Relaxed surfaces of CuN2La3O (P4/mmm)

Miller indices refer to the conventional cell with roughly a = 3.7 Å, c = 9.1 Å. A slab's termination, or an adsorbate's site, needn't be the most stable one. Unless it was free, the lattice is the bulk crystal's, which may come from another functional.

A (001) slab with LaO beyond the crystal's formula (CuLa4N2O2), relaxed in r2SCAN:
9
Lattice="3.7301 0 0 0 3.7301 0 0 0 24.3287" pbc="T T F"
La 0 0 7.957
O 1.865 1.865 8.034
N 0 0 10.24
La 1.865 1.865 10.451
Cu 0 0 12.164
La 1.865 1.865 13.877
N 0 0 14.089
O 1.865 1.865 16.295
La 0 0 16.372
